Relaxed structures: amorphous Al0.9Pr0.1O0.91N0.39 on GaN

The learned potential PET-MAD made the insulator by melting and quenching. DFT then relaxed each cell, the stacks only partly.

A periodic stack with two interfaces, and hydrogen caps where the channel is cut (Al54Ga120H18N146O60Pr6), relaxed in r2SCAN:
404
Lattice="9.5674 5.5237 0 -9.5674 5.5237 0 0 0 48.0643" pbc="T T T"
Ga -0.047 0.032 0.044
Ga -1.613 2.807 0.016
Ga 1.591 2.801 0.021
Ga -4.799 8.26 0.015
Ga -4.847 2.815 0.082
Ga -3.238 5.537 0.083
Ga 6.368 5.537 0.114
Ga 1.516 8.313 0.063
N 3.145 1.835 0.645
N -0.015 1.879 0.638
N 1.591 4.645 0.577
N 4.726 4.644 0.629
N -7.996 4.651 0.594
N -3.191 7.381 0.65
N -0.058 7.378 0.634
N 3.128 7.396 0.625
N -3.218 1.888 0.66
N -4.866 4.648 0.655
N -1.603 4.625 0.664
N 7.962 4.618 0.679
Ga -3.188 1.849 2.609
Ga -0.001 1.848 2.596
Ga -7.967 4.615 2.571
Ga -4.801 4.615 2.597
Ga -1.588 4.608 2.594
Ga 1.597 4.616 2.553
Ga 4.766 4.608 2.574
Ga -6.383 7.357 2.583
Ga -3.182 7.374 2.585
Ga -0.018 7.363 2.57
Ga 3.178 7.357 2.585
Ga -1.593 10.118 2.606
N 0 0 3.237
N -4.784 2.762 3.237
N -1.595 2.762 3.237
N 1.595 2.762 3.237
N 4.784 2.762 3.237
N -6.378 5.524 3.237
N -3.189 5.524 3.237
N 0 5.524 3.237
N 3.189 5.524 3.237
N 6.378 5.524 3.237
N -1.595 8.286 3.237
N 1.595 8.286 3.237
Ga 0 0 5.194
Ga -4.784 2.762 5.194
Ga -1.595 2.762 5.194
Ga 1.595 2.762 5.194
Ga 4.784 2.762 5.194
Ga -6.378 5.524 5.194
Ga -3.189 5.524 5.194
Ga 0 5.524 5.194
Ga 3.189 5.524 5.194
Ga 6.378 5.524 5.194
Ga -1.595 8.286 5.194
Ga 1.595 8.286 5.194
N -3.189 1.841 5.834
N 0 1.841 5.834
N 3.189 1.841 5.834
N -7.973 4.603 5.834
N -4.784 4.603 5.834
N -1.595 4.603 5.834
N 1.595 4.603 5.834
N 4.784 4.603 5.834
N 7.973 4.603 5.834
N -3.189 7.365 5.834
N 0 7.365 5.834
N 3.189 7.365 5.834
Ga -3.189 1.841 7.792
Ga 0 1.841 7.792
Ga 3.189 1.841 7.792
Ga -7.973 4.603 7.792
Ga -4.784 4.603 7.792
Ga -1.595 4.603 7.792
Ga 1.595 4.603 7.792
Ga 4.784 4.603 7.792
Ga 7.973 4.603 7.792
Ga -3.189 7.365 7.792
Ga 0 7.365 7.792
Ga 3.189 7.365 7.792
N 0 0 8.432
N -4.784 2.762 8.432
N -1.595 2.762 8.432
N 1.595 2.762 8.432
N 4.784 2.762 8.432
N -6.378 5.524 8.432
N -3.189 5.524 8.432
N 0 5.524 8.432
N 3.189 5.524 8.432
N 6.378 5.524 8.432
N -1.595 8.286 8.432
N 1.595 8.286 8.432
Ga 0 0 10.389
Ga -4.784 2.762 10.389
Ga -1.595 2.762 10.389
Ga 1.595 2.762 10.389
Ga 4.784 2.762 10.389
Ga -6.378 5.524 10.389
Ga -3.189 5.524 10.389
Ga 0 5.524 10.389
Ga 3.189 5.524 10.389
Ga 6.378 5.524 10.389
Ga -1.595 8.286 10.389
Ga 1.595 8.286 10.389
N -3.189 1.841 11.029
N 0 1.841 11.029
N 3.189 1.841 11.029
N -7.973 4.603 11.029
N -4.784 4.603 11.029
N -1.595 4.603 11.029
N 1.595 4.603 11.029
N 4.784 4.603 11.029
N 7.973 4.603 11.029
N -3.189 7.365 11.029
N 0 7.365 11.029
N 3.189 7.365 11.029
H -3.189 1.841 12.049
H 0 1.841 12.049
H 3.189 1.841 12.049
H -7.973 4.603 12.049
H -1.595 4.603 12.049
H 4.784 4.603 12.049
H -3.189 7.365 12.049
H 0 7.365 12.049
H 3.189 7.365 12.049
H -3.189 1.841 16.009
H 0 1.841 16.009
H 3.189 1.841 16.009
H -7.973 4.603 16.009
H -1.595 4.603 16.009
H 4.784 4.603 16.009
H -3.189 7.365 16.009
H 0 7.365 16.009
H 3.189 7.365 16.009
N -3.189 1.841 17.029
N 0 1.841 17.029
N 3.189 1.841 17.029
N -7.973 4.603 17.029
N -4.784 4.603 17.029
N -1.595 4.603 17.029
N 1.595 4.603 17.029
N 4.784 4.603 17.029
N 7.973 4.603 17.029
N -3.189 7.365 17.029
N 0 7.365 17.029
N 3.189 7.365 17.029
Ga 0 0 17.669
Ga -4.784 2.762 17.669
Ga -1.595 2.762 17.669
Ga 1.595 2.762 17.669
Ga 4.784 2.762 17.669
Ga -6.378 5.524 17.669
Ga -3.189 5.524 17.669
Ga 0 5.524 17.669
Ga 3.189 5.524 17.669
Ga 6.378 5.524 17.669
Ga -1.595 8.286 17.669
Ga 1.595 8.286 17.669
N 0 0 19.626
N -4.784 2.762 19.626
N -1.595 2.762 19.626
N 1.595 2.762 19.626
N 4.784 2.762 19.626
N -6.378 5.524 19.626
N -3.189 5.524 19.626
N 0 5.524 19.626
N 3.189 5.524 19.626
N 6.378 5.524 19.626
N -1.595 8.286 19.626
N 1.595 8.286 19.626
Ga -3.189 1.841 20.266
Ga 0 1.841 20.266
Ga 3.189 1.841 20.266
Ga -7.973 4.603 20.266
Ga -4.784 4.603 20.266
Ga -1.595 4.603 20.266
Ga 1.595 4.603 20.266
Ga 4.784 4.603 20.266
Ga 7.973 4.603 20.266
Ga -3.189 7.365 20.266
Ga 0 7.365 20.266
Ga 3.189 7.365 20.266
N -3.189 1.841 22.223
N 0 1.841 22.223
N 3.189 1.841 22.223
N -7.973 4.603 22.223
N -4.784 4.603 22.223
N -1.595 4.603 22.223
N 1.595 4.603 22.223
N 4.784 4.603 22.223
N 7.973 4.603 22.223
N -3.189 7.365 22.223
N 0 7.365 22.223
N 3.189 7.365 22.223
Ga 0 0 22.863
Ga -4.784 2.762 22.863
Ga -1.595 2.762 22.863
Ga 1.595 2.762 22.863
Ga 4.784 2.762 22.863
Ga -6.378 5.524 22.863
Ga -3.189 5.524 22.863
Ga 0 5.524 22.863
Ga 3.189 5.524 22.863
Ga 6.378 5.524 22.863
Ga -1.595 8.286 22.863
Ga 1.595 8.286 22.863
N 0 0 24.82
N -4.784 2.762 24.82
N -1.595 2.762 24.82
N 1.595 2.762 24.82
N 4.784 2.762 24.82
N -6.378 5.524 24.82
N -3.189 5.524 24.82
N 0 5.524 24.82
N 3.189 5.524 24.82
N 6.378 5.524 24.82
N -1.595 8.286 24.82
N 1.595 8.286 24.82
Ga 0.014 1.854 25.433
Ga -4.773 4.596 25.446
Ga -1.592 4.61 25.445
Ga 6.379 7.357 25.441
Ga -1.603 10.114 25.445
Ga 3.188 1.84 25.462
Ga 1.597 4.601 25.517
Ga 4.781 4.612 25.463
Ga -3.174 7.358 25.473
Ga 0.006 7.364 25.519
Ga 3.179 7.365 25.488
Ga 1.605 10.116 25.465
N 0.062 1.886 27.362
N -4.739 4.547 27.385
N -7.927 4.589 27.425
N -1.588 4.6 27.371
N 4.786 4.61 27.422
N -6.333 7.341 27.424
N -3.149 7.322 27.442
N 6.404 7.328 27.384
N -1.595 10.08 27.361
N 1.623 4.588 27.515
N 0.041 7.34 27.505
N 3.185 7.362 27.462
Ga 0.003 0.022 27.897
Ga -1.566 2.763 27.921
Ga -6.308 5.474 28.01
Ga 6.413 5.49 28.048
Ga 4.818 8.24 28.014
Ga -4.732 8.286 27.964
Ga -3.169 5.475 28.069
Ga -0.023 5.479 28.143
Ga 3.206 5.53 28.146
Ga 1.655 2.736 28.155
Ga -1.569 8.251 28.161
Ga 1.627 8.292 28.187
N -0.2 0.147 29.744
O -1.586 2.673 29.794
O -5.803 5.56 29.836
O -3.156 5.093 29.914
O -0.293 5.158 29.936
O 4.828 8.151 29.905
O -4.652 8.29 29.876
N 6.32 5.519 30.009
O 3.324 5.717 30.018
N 1.936 2.502 30.101
N -1.595 8.462 30.069
O 1.434 8.615 30.056
Al -5.982 7.219 30.442
Al -0.091 9.488 30.372
Al -1.772 1.027 30.533
Al 6.347 3.678 30.607
Al 4.818 6.456 30.633
Al 0.585 1.484 30.704
Al -1.752 4.244 30.752
Al -4.623 4.28 30.752
Pr 1.626 4.723 31.585
N -0.695 1.426 31.986
N -3.102 3.729 32.13
Al 1.912 8.71 32.081
O 0.261 9.574 32.12
N -5.92 3.921 32.153
O -5.753 6.981 32.191
O -0.754 4.787 32.296
Pr -1.254 7.182 32.301
O 5.36 6.61 32.368
N -3.324 8.959 32.432
O 1.303 7.023 32.462
O 3.707 4.463 32.683
Al -4.487 2.827 32.918
Al 4.561 2.923 32.889
Al 9.366 5.6 33.099
Al -6.311 5.507 33.224
Al -1.692 3.744 33.41
Al 6.162 5.127 33.359
O 7.911 4.958 33.916
N -8.116 6.022 33.912
O 1.705 3.758 33.988
O 1.898 8.912 34.126
Al 1.319 7.291 34.289
O -0.646 2.595 34.486
Al 3.21 4.617 34.49
Al 1.105 2.222 34.629
O 4.257 2.876 34.632
O -4.49 2.751 34.695
N -0.524 7.39 34.684
O 5.12 5.341 34.833
N -5.449 5.535 34.795
O 2.75 6.4 34.864
N -2.201 4.675 34.991
Al -1.339 9.141 35.212
Al -7.942 4.67 35.317
Al -4.083 4.46 35.36
Al 4.401 6.84 35.608
Al -5.863 7.035 35.709
Al -1.048 5.97 35.767
Al -1.112 3.437 35.97
O -0.057 9.947 36.042
Al 5.108 3.665 36.12
O -2.776 9.119 36.08
N 1.941 2.054 36.406
O 3.419 4.411 36.408
O 0.231 4.61 36.394
O -4.651 7.493 36.914
O -1.827 2.464 37.114
Al 1.833 3.887 37.089
N -7.416 4.562 37.076
N -4.171 4.491 37.23
O -1.847 6.419 37.252
O 4.823 7.214 37.255
Al -3.587 6.238 37.616
Al -3.39 2.796 37.684
Al -7.621 6.304 37.806
Al 0.384 9.688 37.792
Al -5.873 4.363 38.013
O -0.421 8.382 38.562
O 0.439 0.313 38.663
O 1.916 4.067 38.845
O -6.126 6.03 38.798
Al -1.278 6.909 38.916
O -3.249 6.444 39.335
O 3.505 8.727 39.285
O -3.395 2.604 39.407
Al 4.607 7.323 39.565
O -0.558 5.586 39.792
O 4.163 5.67 39.858
Al 3.35 4.11 39.971
Al -0.101 1.088 40.158
Al -5.013 6.521 40.174
Al 0.705 4.444 40.331
N 4.308 2.728 40.567
N -0.011 2.79 40.592
Pr -2.675 4.389 40.871
Al -6.08 3.681 41.072
O 2.283 4.839 41.318
N -4.938 5.107 41.4
O 9.114 5.566 41.433
O 4.374 7.658 41.374
O 1.912 8.837 41.632
Al 3.69 6.06 41.776
O -2.362 6.926 42.1
O -2.291 2.388 42.286
Al -0.548 2.8 42.364
O -0.278 4.652 42.459
O 5.219 5.29 42.452
Pr -4.178 8.425 42.526
Al 6.447 6.498 42.944
Al -1.176 6.123 43.049
Al -0.159 0.129 43.127
Al 1.576 8.251 43.18
O 2.806 6.542 43.333
N 0.238 1.872 43.716
O 7.703 5.41 43.829
O 0.158 7.185 43.771
O 3.312 2.808 43.898
O 0.763 9.872 43.932
O -2.249 5.07 44.039
Pr 1.712 4.518 44.087
O 5.489 7.357 44.199
O 2.981 8.776 44.364
Pr -4.59 4.67 44.518
Al 3.733 7.178 44.846
Al 1.847 9.874 45.337
Al -0.059 1.9 45.49
Al 3.142 2.007 45.484
Al 7.895 4.726 45.518
Al -0.136 7.43 45.574
Al -1.69 4.692 45.671
Al 6.333 7.361 45.787
N -6.526 5.66 45.922
N 3.337 5.682 45.921
Al 4.791 4.58 45.958
N -1.5 8.53 46.048
N -1.635 2.796 46.099
N -0.156 5.621 46.069
O -0.227 0.206 46.191
O 1.492 2.632 46.162
N 4.579 2.838 46.24
N 6.362 5.548 46.242
O 4.825 8.231 46.286
O 1.308 8.404 46.255
O -3.245 5.211 46.353
Ga -6.408 5.571 47.906
Ga 3.134 5.606 47.889
Ga -1.65 8.321 47.922
Ga -0.021 5.548 47.973

A periodic stack with two interfaces, and hydrogen caps where the channel is cut (Al54Ga120H18N146O60Pr6), relaxed in r2SCAN:
404
Lattice="9.5674 5.5237 0 -9.5674 5.5237 0 0 0 47.4829" pbc="T T T"
Ga -1.567 2.797 -0.002
Ga 4.773 2.792 0.09
Ga -6.35 5.559 0.087
Ga -3.159 5.599 0.075
Ga 1.623 2.781 0.166
N -7.93 4.593 0.602
N -4.753 4.646 0.633
N 1.589 4.672 0.563
N 0.003 7.425 0.58
N 3.233 7.414 0.602
N 0.013 1.847 0.676
N -3.167 1.896 0.65
N -1.59 4.633 0.658
N 4.811 4.682 0.653
N 8.033 4.661 0.682
N -6.371 7.363 0.745
N -3.17 7.413 0.703
Ga 0 7.378 2.55
Ga -3.189 1.845 2.586
Ga -0.008 1.833 2.608
Ga -4.778 4.602 2.6
Ga -1.59 4.604 2.6
Ga 1.593 4.626 2.569
Ga 4.786 4.622 2.588
Ga 7.979 4.609 2.601
Ga -3.183 7.374 2.618
Ga 3.194 7.375 2.559
Ga 1.593 10.118 2.577
Ga -6.373 7.362 2.655
N 0 0 3.237
N -4.784 2.762 3.237
N -1.595 2.762 3.237
N 1.595 2.762 3.237
N 4.784 2.762 3.237
N -6.378 5.524 3.237
N -3.189 5.524 3.237
N 0 5.524 3.237
N 3.189 5.524 3.237
N 6.378 5.524 3.237
N -1.595 8.286 3.237
N 1.595 8.286 3.237
Ga 0 0 5.194
Ga -4.784 2.762 5.194
Ga -1.595 2.762 5.194
Ga 1.595 2.762 5.194
Ga 4.784 2.762 5.194
Ga -6.378 5.524 5.194
Ga -3.189 5.524 5.194
Ga 0 5.524 5.194
Ga 3.189 5.524 5.194
Ga 6.378 5.524 5.194
Ga -1.595 8.286 5.194
Ga 1.595 8.286 5.194
N -3.189 1.841 5.835
N 0 1.841 5.835
N 3.189 1.841 5.835
N -7.973 4.603 5.835
N -4.784 4.603 5.835
N -1.595 4.603 5.835
N 1.595 4.603 5.835
N 4.784 4.603 5.835
N 7.973 4.603 5.835
N -3.189 7.365 5.835
N 0 7.365 5.835
N 3.189 7.365 5.835
Ga -3.189 1.841 7.792
Ga 0 1.841 7.792
Ga 3.189 1.841 7.792
Ga -7.973 4.603 7.792
Ga -4.784 4.603 7.792
Ga -1.595 4.603 7.792
Ga 1.595 4.603 7.792
Ga 4.784 4.603 7.792
Ga 7.973 4.603 7.792
Ga -3.189 7.365 7.792
Ga 0 7.365 7.792
Ga 3.189 7.365 7.792
N 0 0 8.432
N -4.784 2.762 8.432
N -1.595 2.762 8.432
N 1.595 2.762 8.432
N 4.784 2.762 8.432
N -6.378 5.524 8.432
N -3.189 5.524 8.432
N 0 5.524 8.432
N 3.189 5.524 8.432
N 6.378 5.524 8.432
N -1.595 8.286 8.432
N 1.595 8.286 8.432
Ga 0 0 10.389
Ga -4.784 2.762 10.389
Ga -1.595 2.762 10.389
Ga 1.595 2.762 10.389
Ga 4.784 2.762 10.389
Ga -6.378 5.524 10.389
Ga -3.189 5.524 10.389
Ga 0 5.524 10.389
Ga 3.189 5.524 10.389
Ga 6.378 5.524 10.389
Ga -1.595 8.286 10.389
Ga 1.595 8.286 10.389
N -3.189 1.841 11.029
N 0 1.841 11.029
N 3.189 1.841 11.029
N -7.973 4.603 11.029
N -4.784 4.603 11.029
N -1.595 4.603 11.029
N 1.595 4.603 11.029
N 4.784 4.603 11.029
N 7.973 4.603 11.029
N -3.189 7.365 11.029
N 0 7.365 11.029
N 3.189 7.365 11.029
H -3.189 1.841 12.049
H 0 1.841 12.049
H 3.189 1.841 12.049
H -7.973 4.603 12.049
H -1.595 4.603 12.049
H 4.784 4.603 12.049
H -3.189 7.365 12.049
H 0 7.365 12.049
H 3.189 7.365 12.049
H -3.189 1.841 16.009
H 0 1.841 16.009
H 3.189 1.841 16.009
H -7.973 4.603 16.009
H -1.595 4.603 16.009
H 4.784 4.603 16.009
H -3.189 7.365 16.009
H 0 7.365 16.009
H 3.189 7.365 16.009
N -3.189 1.841 17.029
N 0 1.841 17.029
N 3.189 1.841 17.029
N -7.973 4.603 17.029
N -4.784 4.603 17.029
N -1.595 4.603 17.029
N 1.595 4.603 17.029
N 4.784 4.603 17.029
N 7.973 4.603 17.029
N -3.189 7.365 17.029
N 0 7.365 17.029
N 3.189 7.365 17.029
Ga 0 0 17.669
Ga -4.784 2.762 17.669
Ga -1.595 2.762 17.669
Ga 1.595 2.762 17.669
Ga 4.784 2.762 17.669
Ga -6.378 5.524 17.669
Ga -3.189 5.524 17.669
Ga 0 5.524 17.669
Ga 3.189 5.524 17.669
Ga 6.378 5.524 17.669
Ga -1.595 8.286 17.669
Ga 1.595 8.286 17.669
N 0 0 19.626
N -4.784 2.762 19.626
N -1.595 2.762 19.626
N 1.595 2.762 19.626
N 4.784 2.762 19.626
N -6.378 5.524 19.626
N -3.189 5.524 19.626
N 0 5.524 19.626
N 3.189 5.524 19.626
N 6.378 5.524 19.626
N -1.595 8.286 19.626
N 1.595 8.286 19.626
Ga -3.189 1.841 20.266
Ga 0 1.841 20.266
Ga 3.189 1.841 20.266
Ga -7.973 4.603 20.266
Ga -4.784 4.603 20.266
Ga -1.595 4.603 20.266
Ga 1.595 4.603 20.266
Ga 4.784 4.603 20.266
Ga 7.973 4.603 20.266
Ga -3.189 7.365 20.266
Ga 0 7.365 20.266
Ga 3.189 7.365 20.266
N -3.189 1.841 22.223
N 0 1.841 22.223
N 3.189 1.841 22.223
N -7.973 4.603 22.223
N -4.784 4.603 22.223
N -1.595 4.603 22.223
N 1.595 4.603 22.223
N 4.784 4.603 22.223
N 7.973 4.603 22.223
N -3.189 7.365 22.223
N 0 7.365 22.223
N 3.189 7.365 22.223
Ga 0 0 22.863
Ga -4.784 2.762 22.863
Ga -1.595 2.762 22.863
Ga 1.595 2.762 22.863
Ga 4.784 2.762 22.863
Ga -6.378 5.524 22.863
Ga -3.189 5.524 22.863
Ga 0 5.524 22.863
Ga 3.189 5.524 22.863
Ga 6.378 5.524 22.863
Ga -1.595 8.286 22.863
Ga 1.595 8.286 22.863
N 0 0 24.82
N -4.784 2.762 24.82
N -1.595 2.762 24.82
N 1.595 2.762 24.82
N 4.784 2.762 24.82
N -6.378 5.524 24.82
N -3.189 5.524 24.82
N 0 5.524 24.82
N 3.189 5.524 24.82
N 6.378 5.524 24.82
N -1.595 8.286 24.82
N 1.595 8.286 24.82
Ga -7.979 4.629 25.429
Ga -1.595 4.6 25.438
Ga -3.185 7.369 25.443
Ga -0.016 7.35 25.411
Ga 3.195 7.356 25.409
Ga -0.004 1.837 25.51
Ga 3.194 1.847 25.485
Ga -4.79 4.602 25.455
Ga 1.603 4.588 25.471
Ga 4.8 4.601 25.512
Ga 7.968 4.608 25.51
Ga 6.373 7.349 25.481
N -7.991 4.655 27.345
N -0.011 7.297 27.335
N 3.171 7.345 27.331
N 1.631 4.532 27.435
N -4.797 4.589 27.416
N -1.592 4.593 27.364
N 6.335 7.322 27.436
N -6.354 7.362 27.446
N -3.153 7.355 27.363
N -0.036 1.834 27.51
N 4.813 4.584 27.491
N -1.605 10.107 27.476
Ga 1.559 8.311 27.762
Ga -1.669 2.777 28.036
Ga -3.188 5.521 27.967
Ga 0.03 5.469 27.99
Ga 3.202 5.515 28.025
Ga -1.556 8.242 28.025
Ga 4.73 8.269 27.985
Ga 1.61 2.688 28.129
Ga -6.388 5.51 28.055
Ga -4.721 8.237 28.096
Ga -0.012 11.01 28.177
Ga 6.391 5.499 28.273
O 1.502 8.301 29.573
O -2.247 3.098 29.814
O 0.011 5.003 29.798
O -3.047 5.647 29.8
O -6.479 5.561 29.883
O 3.138 5.748 29.866
O -4.306 8.135 29.887
O -1.317 8.064 29.892
O 4.453 8.136 29.889
O 1.636 2.453 30.075
N 0.091 10.808 30.078
N 6.464 5.751 30.208
Al 2.798 7.422 30.384
Al -3.453 2.022 30.611
Al -1.583 4.634 30.64
Al -2.794 7.319 30.694
Al 0.196 8.833 30.733
Al -7.926 6.089 30.758
Al 1.041 3.949 30.892
Al 8.114 5.497 31.138
Pr 4.615 4.322 31.469
O -0.451 3.509 31.666
Pr -5.033 4.816 31.672
O -1.951 5.979 31.784
N 1.804 7.722 31.953
O -3.798 2.813 32.111
O 2.175 4.577 32.057
O -3.24 8.334 32.136
O -0.881 9.534 32.075
O -1.805 1.151 32.454
N -7.569 5.387 32.459
Al 2.295 6.16 32.853
O 4.091 6.208 33.016
Al -0.948 2.787 33.157
Al -1.975 8.779 33.245
Al 2.111 9.09 33.178
Al -2.276 5.775 33.508
O -4.082 5.808 33.578
Al 4.992 7.676 33.598
N -5.743 3.534 33.814
N -1.651 4.19 34.048
Al -8.239 5.864 34.136
O -1.382 7.318 34.067
Al 7.612 6.238 34.233
N -0.185 1.441 34.368
O 7.031 4.543 34.378
O 1.397 6.101 34.417
O 0.861 9.046 34.454
O 4.636 2.952 34.735
Al -5.163 4.976 34.762
Al 0.205 7.459 34.906
N 6.287 7.389 34.998
N -6.748 5.884 35.35
Al -2.424 3.586 35.547
Al 3.421 2.148 35.636
Al 5.724 3.957 35.612
Al 1.998 4.868 35.586
N 1.9 3.129 35.731
Al 0.26 2.333 35.988
O -3.875 4.727 36.05
O 4.813 5.264 36.361
O -0.262 7.151 36.593
Al 5.808 6.641 36.665
N -1.104 3.273 36.769
O -2.994 8.633 36.828
O 0.551 0.73 36.922
O 2.168 5.871 36.946
Al -7.277 5.861 37.186
O -5.514 6.87 37.382
Al -4.038 5.769 37.486
O 7.335 6.293 37.506
Al -1.614 7.977 37.566
Al 0.81 6.533 37.88
Al 8.836 5.411 37.995
O 4.846 7.479 37.978
O -2.462 6.368 38.112
Al 3.362 6.485 38.142
Al -1.521 2.343 38.211
O 2.027 7.687 38.535
N -0.556 9.196 38.452
O -4.555 4.669 38.77
N -7.542 5.165 38.907
O -0.511 1.283 39.218
O 1.956 2.662 39.269
O -2.303 3.495 39.324
O 3.298 5.144 39.26
Al -1.66 5.21 39.268
N 0.195 5.531 39.27
Al 1.092 9.018 39.295
Al -4.166 2.94 39.505
Pr 4.374 2.996 39.635
Al 1.214 1.166 39.801
Al -5.937 4.999 39.797
Al 1.66 4.293 39.944
O 6.015 7.142 40.501
O -5.628 3.463 40.654
O -2.248 5.797 40.826
O -5.917 6.434 40.807
O 6.149 3.617 40.913
N 1.075 8.596 41.124
O 0.464 3.852 41.278
O 0.627 0.736 41.398
O 2.949 4.109 41.451
Pr -1.421 2.21 41.614
Pr -0.021 6.364 41.635
Pr 4.903 5.749 41.955
Al 2.748 8.702 41.996
Al 0.509 10.143 42.106
Al -2.96 5.667 42.433
Al -2.533 8.94 42.429
Al 1.673 3.595 42.641
Al -6.183 6.11 42.551
N -7.356 4.68 43.035
N -1.071 9.926 42.977
O -1.804 4.525 43.127
O -2.109 7.179 43.103
O 3.404 7.425 43.058
N -4.582 5.501 43.179
O 6.585 7.121 43.197
O 2.767 2.1 43.343
O 5.703 4.039 43.402
O 1.315 5.313 43.379
O 0.247 2.846 43.649
Al -0.81 4.124 44.478
Al -7.806 4.536 44.808
Al -4.545 4.837 44.848
Al 3.507 7.614 44.821
Al -1.314 10.174 44.776
Al -2.997 1.829 44.907
Al 1.351 6.265 44.86
Al -1.898 6.841 44.914
Al 3.211 1.998 45.043
Al 0.165 1.791 45.083
Al 5.839 3.894 45.11
N 1.793 8.251 45.373
N -4.547 2.964 45.454
N -9.33 5.488 45.473
N -0.349 5.744 45.455
O 3.023 5.967 45.55
N -1.42 2.695 45.585
O -6.258 5.571 45.571
N 6.62 5.579 45.575
N -1.969 8.55 45.573
O -3.17 5.702 45.657
O 1.659 2.402 45.829
N 4.524 2.903 45.765
Ga -4.722 2.818 47.428
Ga -0.076 5.588 47.407
Ga 3.234 5.569 47.426
Ga 1.626 8.279 47.351
Ga -9.515 5.532 47.458
Ga 6.453 5.581 47.472
Ga -1.627 8.385 47.451
